Relaxed structures: P6/mmm TaB2(0001) on P-3m1 TiSe2(0001)

4 cells of TaB2(0001) on 3 of TiSe2(0001), with [2-1-10] along [1-100]; the film is strained by −0.4% and −0.4% in the plane and +0.4% along its normal. The learned potential PET-MAD placed the film on the substrate, for up to three pairs of terminations. DFT then relaxed up to 6 Å on each side of the interface, with the rest of the substrate held and the rest of the film rigid, and the same atoms of each slab alone.

The interface (32 B, 12 Se, 16 Ta and 6 Ti atoms), relaxed in r2SCAN+rVV10:
66
Lattice="0 6.1421 0 -5.3192 -3.0711 0 0 0 35.84" pbc="T T F"
Se -3.548 -2.047 6.581
Se -1.775 1.024 6.581
Se -0.002 4.095 6.581
Ti -3.554 -0.011 8.099
Ti -1.781 3.06 8.099
Ti -0.008 6.131 8.099
Se -1.776 -1.021 9.62
Se -3.549 2.05 9.62
Se -0.003 2.05 9.62
Se -3.554 -2.041 12.538
Se -5.311 1.01 12.536
Se -1.756 1.031 12.536
Ti -3.516 0.013 14.002
Ti -5.317 3.043 14.003
Ti -1.789 3.088 14.002
Se -5.311 -1.024 15.458
Se -3.538 2.05 15.794
Se -1.767 5.117 15.791
Ta -2.68 0.501 17.889
Ta -5.316 2.079 17.889
Ta -2.637 3.575 17.884
Ta -5.315 -1.021 17.958
B -3.535 -1.025 19.436
B -4.43 0.524 19.434
B -0.891 0.512 19.434
B -1.779 2.047 19.431
B -4.421 3.582 19.436
B -0.885 3.596 19.431
B -1.769 -1.019 19.454
B -3.543 2.05 19.454
Ta -5.317 -1.019 21.096
Ta -2.655 0.514 21.102
Ta -5.314 2.05 21.102
Ta -2.657 3.587 21.107
B -4.429 -2.556 22.759
B -3.543 -1.02 22.759
B -1.77 -1.02 22.759
B -4.429 0.515 22.759
B -0.883 0.515 22.759
B -3.543 2.051 22.759
B -1.77 2.051 22.759
B -0.883 3.586 22.759
Ta -5.316 -1.02 24.421
Ta -2.656 0.515 24.421
Ta -5.316 2.051 24.421
Ta -2.656 3.586 24.421
B -4.43 -2.556 26.067
B -3.543 -1.021 26.067
B -1.77 -1.021 26.067
B -4.43 0.515 26.067
B -0.883 0.515 26.067
B -3.543 2.05 26.067
B -1.77 2.05 26.067
B -0.883 3.586 26.067
Ta -5.316 -1.023 27.708
Ta -2.656 0.512 27.708
Ta -5.316 2.048 27.708
Ta -2.656 3.584 27.708
B -3.541 -1.022 29.343
B -4.428 0.512 29.343
B -0.882 0.514 29.343
B -3.541 2.049 29.343
B -1.768 2.048 29.343
B -4.428 3.583 29.343
B -0.882 3.585 29.343
B -1.768 5.119 29.343

The strained slab of P6/mmm TaB2(0001) alone (32 B and 16 Ta atoms), relaxed in r2SCAN+rVV10:
48
Lattice="0 6.1421 0 -5.3192 -3.0711 0 0 0 25.6" pbc="T T F"
Ta -5.312 -1.02 7.112
Ta -2.652 0.515 7.112
Ta -5.312 2.051 7.112
Ta -2.652 3.587 7.112
B -4.425 -2.555 8.621
B -3.539 -1.021 8.621
B -1.765 -1.019 8.621
B -4.425 0.516 8.621
B -0.879 0.515 8.621
B -3.539 2.05 8.621
B -1.765 2.052 8.621
B -0.879 3.586 8.621
Ta -5.312 -1.02 10.286
Ta -2.652 0.515 10.286
Ta -5.312 2.051 10.286
Ta -2.652 3.587 10.286
B -4.425 -2.556 11.949
B -3.539 -1.02 11.949
B -1.766 -1.02 11.949
B -4.425 0.516 11.949
B -0.879 0.515 11.949
B -3.539 2.051 11.949
B -1.766 2.051 11.949
B -0.879 3.587 11.949
Ta -5.312 -1.02 13.611
Ta -2.652 0.515 13.611
Ta -5.312 2.051 13.611
Ta -2.652 3.587 13.611
B -3.539 -1.02 15.257
B -4.426 0.515 15.257
B -0.88 0.515 15.257
B -3.539 2.051 15.257
B -1.767 2.05 15.257
B -4.426 3.586 15.257
B -0.88 3.586 15.257
B -1.767 5.122 15.257
Ta -5.312 -1.023 16.898
Ta -2.652 0.512 16.898
Ta -5.312 2.048 16.898
Ta -2.652 3.584 16.898
B -3.538 -1.022 18.533
B -4.424 0.512 18.533
B -0.878 0.514 18.533
B -3.538 2.049 18.533
B -1.765 2.048 18.533
B -4.424 3.583 18.533
B -0.878 3.585 18.533
B -1.765 5.119 18.533
